Relaxed structures: GaAs/AlAs on Al0.875Ga0.125As(001)

Each layer is strained to the substrate's lattice, and an alloy is one quasirandom cell.

A superlattice of the two layers (Al6As12Ga6), relaxed in r2SCAN:
24
Lattice="4.005 0 0 0 4.005 0 0 0 33.9143" pbc="T T T"
Ga 0 0 0.7
As 2.003 0 2.112
Ga 2.003 2.003 3.523
As 0 2.002 4.933
Ga 0 0 6.344
As 2.003 0 7.754
Ga 2.003 2.003 9.164
As 0 2.003 10.574
Ga 0 0 11.984
As 2.003 0 13.393
Ga 2.003 2.003 14.804
As 0 2.003 16.22
Al 0 0 17.63
As 2.003 0 19.044
Al 2.003 2.003 20.46
As 0 2.003 21.876
Al 0 0 23.291
As 2.003 0 24.707
Al 2.003 2.003 26.123
As 0 2.003 27.539
Al 0 0 28.955
As 2.003 0 30.371
Al 2.003 2.003 31.786
As 0 2.003 33.196
